Relaxed surfaces of GeMn3 (P63/mmc)

Miller indices refer to the conventional cell with roughly a = 5.4 Å, c = 4.3 Å. A slab's termination, or an adsorbate's site, needn't be the most stable one. Unless it was free, the lattice is the bulk crystal's, which may come from another functional.

A (10-10) slab (6 Ge and 18 Mn atoms, net moment 19.8 μB), relaxed in r2SCAN:
24
Lattice="4.4095 0 0 0 5.3172 0 0 0 26.6329" pbc="T T F"
Ge 3.307 0 6.947
Mn 3.307 2.659 7.185
Mn 1.102 1.311 7.659
Mn 1.102 4.007 7.659
Mn 3.307 1.3 9.452
Mn 3.307 4.018 9.452
Mn 1.102 2.659 10.015
Ge 1.102 0 10.127
Ge 3.307 2.659 11.753
Mn 3.307 0 11.858
Mn 1.102 1.346 12.467
Mn 1.102 3.971 12.467
Mn 3.307 1.346 14.166
Mn 3.307 3.971 14.166
Mn 1.102 0 14.775
Ge 1.102 2.659 14.88
Ge 3.307 0 16.506
Mn 3.307 2.659 16.618
Mn 1.102 1.3 17.181
Mn 1.102 4.018 17.181
Mn 3.307 1.311 18.973
Mn 3.307 4.007 18.973
Mn 1.102 2.659 19.448
Ge 1.102 0 19.686

A (0001) slab (6 Ge and 18 Mn atoms, net moment 18.7 μB), relaxed in r2SCAN:
24
Lattice="5.3172 0 0 2.6586 4.661 0 0 0 25.3038" pbc="T T F"
Ge 2.659 1.51 6.975
Mn 5.317 1.479 7.147
Mn 4.001 3.848 7.074
Mn 6.633 3.848 7.074
Mn 1.341 0.832 9.333
Mn 3.976 0.832 9.333
Mn 2.659 3.159 9.302
Ge 5.317 3.157 9.327
Ge 2.659 1.523 11.546
Mn 5.317 1.477 11.548
Mn 3.994 3.834 11.544
Mn 6.641 3.834 11.544
Mn 1.335 0.827 13.76
Mn 3.982 0.827 13.76
Ge 5.317 3.138 13.757
Mn 2.659 3.184 13.756
Ge 2.659 1.504 15.976
Mn 5.317 1.502 16.002
Mn 4 3.829 15.97
Mn 6.635 3.829 15.97
Mn 1.342 0.813 18.23
Mn 3.975 0.813 18.23
Mn 2.659 3.182 18.157
Ge 5.317 3.15 18.329

A (11-20) slab (8 Ge and 24 Mn atoms, net moment 26.6 μB), relaxed in r2SCAN:
32
Lattice="4.4095 0 0 0 9.2378 0 0 0 25.0922" pbc="T T F"
Mn 1.102 8.339 7.078
Mn 3.307 0.589 7.341
Mn 1.102 1.533 8.407
Ge 3.307 2.934 8.44
Ge 1.102 6.146 8.467
Mn 3.307 7.546 8.566
Mn 1.102 3.85 9.716
Mn 3.307 5.228 9.739
Mn 1.102 8.47 9.775
Mn 3.307 0.651 9.972
Mn 1.102 6.166 11.131
Ge 1.102 1.465 11.181
Mn 3.307 2.921 11.189
Ge 3.307 7.607 11.25
Mn 1.102 3.798 12.404
Mn 3.307 5.272 12.517
Mn 1.102 8.388 12.575
Mn 3.307 0.623 12.688
Ge 1.102 6.052 13.842
Mn 1.102 1.5 13.903
Ge 3.307 2.957 13.911
Mn 3.307 7.494 13.961
Mn 1.102 3.771 15.121
Mn 3.307 5.19 15.317
Mn 3.307 0.572 15.376
Mn 1.102 8.431 15.353
Mn 1.102 6.113 16.526
Ge 3.307 7.513 16.625
Ge 1.102 1.488 16.652
Mn 3.307 2.889 16.685
Mn 1.102 3.833 17.752
Mn 3.307 5.32 18.014

A (21-30) slab (12 Ge and 36 Mn atoms, net moment 41 μB), relaxed in r2SCAN:
48
Lattice="4.4095 0 0 0 14.0864 0 0 0 25.8795" pbc="T T F"
Mn 3.307 10.511 7.235
Mn 1.102 8.992 7.263
Ge 3.307 13.073 7.85
Mn 1.102 11.61 8.051
Mn 3.307 8.483 8.872
Mn 3.307 1.386 9.017
Ge 1.102 7.098 9.035
Mn 1.102 14.065 8.971
Ge 3.307 3.935 9.609
Mn 3.307 11.063 9.801
Mn 1.102 2.536 9.888
Mn 1.102 9.626 9.888
Mn 3.307 6.411 10.451
Mn 1.102 5.057 10.689
Mn 3.307 13.471 10.655
Ge 1.102 12.038 10.879
Ge 3.307 9.025 11.498
Mn 1.102 0.477 11.613
Mn 3.307 1.938 11.577
Mn 1.102 7.587 11.652
Mn 3.307 4.431 12.332
Mn 3.307 11.477 12.53
Ge 1.102 2.976 12.595
Mn 1.102 10.011 12.682
Mn 3.307 6.975 13.198
Mn 1.102 5.51 13.349
Ge 3.307 14.01 13.285
Mn 1.102 12.556 13.547
Mn 3.307 9.4 14.227
Mn 1.102 0.962 14.303
Mn 3.307 2.423 14.266
Ge 1.102 7.961 14.381
Ge 3.307 4.948 15
Mn 1.102 3.515 15.224
Mn 3.307 11.929 15.191
Mn 1.102 10.575 15.429
Mn 3.307 0.364 15.992
Mn 3.307 7.36 15.991
Mn 1.102 5.923 16.078
Ge 1.102 13.051 16.271
Ge 3.307 9.888 16.845
Mn 1.102 1.513 16.862
Mn 3.307 2.921 16.909
Mn 1.102 8.504 17.007
Mn 3.307 5.376 17.828
Ge 1.102 3.913 18.029
Mn 1.102 6.475 18.644
Mn 3.307 7.994 18.617
